Relaxed point defects in BeGeAs2 (I-42d)

Each is one defect in a periodic cell, named by the atoms that it adds and removes. Nearby atoms may have rearranged, and its site needn't be the most stable one. Unless it was free, the lattice is the bulk crystal's, which may come from another functional.

One interstitial H atom (As24Be12Ge12H, charge +1), loosely relaxed in HSE06:
49
Lattice="2.7002 -8.1007 -5.4241 2.7002 8.1007 -5.4241 8.1007 -2.7002 5.4241" pbc="T T T"
Be 5.432 -2.703 -8.147
Be 5.339 2.73 -8.106
Ge 8.22 -0.047 -8.047
As 4.078 -3.881 -6.772
As 6.757 -1.501 -6.765
As 4.057 1.492 -6.766
Ge 5.533 -5.304 -5.456
Be 2.732 -2.685 -5.426
Be 8.143 -2.682 -5.436
Ge 5.423 0.012 -5.409
Be 2.711 2.697 -5.433
Ge 5.391 5.388 -5.421
H 3.813 -7.642 -4.99
As 3.921 -1.344 -4.059
As 9.317 -1.343 -4.063
As 6.927 1.358 -4.063
As 3.905 4.034 -4.064
As 12.287 -4.075 -4.046
As 6.976 -3.997 -4.032
As 4.14 -6.582 -3.894
Be 8.147 -5.398 -2.709
Ge 5.423 -2.681 -2.704
Ge 10.805 -2.692 -2.707
Be 2.715 0.007 -2.719
Be 8.116 -0.001 -2.718
Ge 5.424 2.703 -2.718
Ge 10.785 2.673 -2.742
As 9.423 -9.571 -1.397
As 4.067 -4.201 -1.355
As 1.355 -1.235 -1.398
As 4.077 1.195 -1.354
As 6.77 4.203 -1.357
As 6.816 -6.583 -1.321
As 9.471 -4.196 -1.34
As 6.778 -1.192 -1.347
As 9.454 1.189 -1.35
Be 10.587 5.211 -0.191
Ge 8.129 -8.097 0.028
Be 5.415 -5.407 -0.012
Ge 8.117 -2.696 0.008
Be 5.431 0 -0.007
Ge 8.097 2.686 -0.006
As 6.606 -4.058 1.342
As 4.223 -1.36 1.329
As 9.63 -6.733 1.351
As 9.625 -1.349 1.358
As 6.615 1.34 1.369
Be 5.403 -2.72 2.679
Ge 8.142 0.008 2.706

One interstitial H atom (As24Be12Ge12H, atomic moments summing to 0.5 μB), relaxed in HSE06:
49
Lattice="2.7002 -8.1007 -5.4241 2.7002 8.1007 -5.4241 8.1007 -2.7002 5.4241" pbc="T T T"
Be 5.388 2.684 -8.16
Be 5.401 -2.72 -8.14
As 4.036 -3.905 -6.807
As 6.739 -1.51 -6.809
As 4.035 1.501 -6.788
Be 8.086 -2.712 -5.458
Be 8.097 2.674 -5.452
Ge 5.401 -5.406 -5.45
Ge 5.391 -0.007 -5.439
Ge 10.78 -0.004 -5.427
Ge 5.397 5.387 -5.433
H 2.671 5.405 -4.245
As 3.888 -6.756 -4.095
As 6.894 -4.05 -4.086
As 12.275 -4.001 -4.094
As 3.888 -1.368 -4.086
As 9.233 -1.327 -4.09
As 6.942 1.3 -4.085
As 3.916 3.985 -4.088
Ge 5.394 -8.103 -2.74
Be 8.093 -5.408 -2.741
Ge 5.391 -2.711 -2.722
Ge 10.727 -2.656 -2.727
Be 2.7 -0.016 -2.737
Be 8.09 -0.018 -2.712
Ge 5.451 2.638 -2.728
Ge 10.787 2.689 -2.723
Be 8.088 5.378 -2.723
As 9.429 -9.61 -1.365
As 6.749 -6.605 -1.381
As 4.035 -4.223 -1.367
As 9.425 -4.204 -1.367
As 1.35 -1.211 -1.372
As 6.742 -1.212 -1.359
As 4.045 1.178 -1.367
As 9.437 1.185 -1.357
As 6.746 4.187 -1.359
Be 10.785 -5.402 -0.032
Ge 8.078 -2.722 0
Be 5.389 -0.017 -0.02
Be 10.781 -0.029 -0.028
Ge 8.091 2.695 -0.006
As 9.596 -6.755 1.344
As 9.588 -1.367 1.347
As 6.581 1.337 1.341
As 6.571 -4.076 1.352
As 4.2 -1.364 1.35
Ge 8.083 -0.011 2.692
Be 8.106 -2.697 5.378

One interstitial H atom (As24Be12Ge12H, charge -1), relaxed in HSE06:
49
Lattice="2.7002 -8.1007 -5.4241 2.7002 8.1007 -5.4241 8.1007 -2.7002 5.4241" pbc="T T T"
Ge 8.089 -0.017 -8.128
Be 5.38 2.686 -8.126
Be 5.391 -2.716 -8.041
As 4.024 1.48 -6.783
As 4.033 -3.917 -6.736
As 6.746 -1.519 -6.748
Ge 5.411 -5.424 -5.41
Be 8.113 -2.713 -5.428
Ge 5.4 0.005 -5.417
Ge 10.77 -0.01 -5.396
Be 8.086 2.669 -5.421
Ge 5.376 5.424 -5.422
H 2.698 5.401 -5.066
As 3.739 4.146 -4.158
As 3.888 -6.76 -4.058
As 12.437 -4.167 -4.145
As 6.902 -4.055 -4.055
As 3.895 -1.363 -4.071
As 9.257 -1.354 -4.043
As 6.913 1.324 -4.039
Ge 10.818 -2.74 -2.792
Ge 5.372 2.74 -2.791
Be 8.095 -5.415 -2.703
Ge 5.383 -2.719 -2.699
Be 2.725 0.006 -2.733
Be 8.067 -0.03 -2.72
Ge 10.778 2.693 -2.682
Be 8.092 5.379 -2.694
As 9.436 -4.194 -1.357
As 1.373 -1.172 -1.394
As 4.069 1.204 -1.363
As 9.403 1.152 -1.381
As 9.432 -9.611 -1.333
As 6.743 -6.608 -1.349
As 4.024 -4.218 -1.333
As 6.734 -1.216 -1.342
As 6.745 4.179 -1.349
Be 10.768 -5.405 0.001
Ge 8.085 -2.722 0.012
Be 0.032 0.004 -0.031
Be 5.387 -0.008 -0.002
Be 10.758 -0.037 -0.043
Ge 8.099 2.672 -0.007
As 9.579 -6.75 1.377
As 6.577 -4.075 1.37
As 4.206 -1.356 1.372
As 9.59 -1.359 1.358
As 6.579 1.335 1.365
Ge 8.087 -0.008 2.724
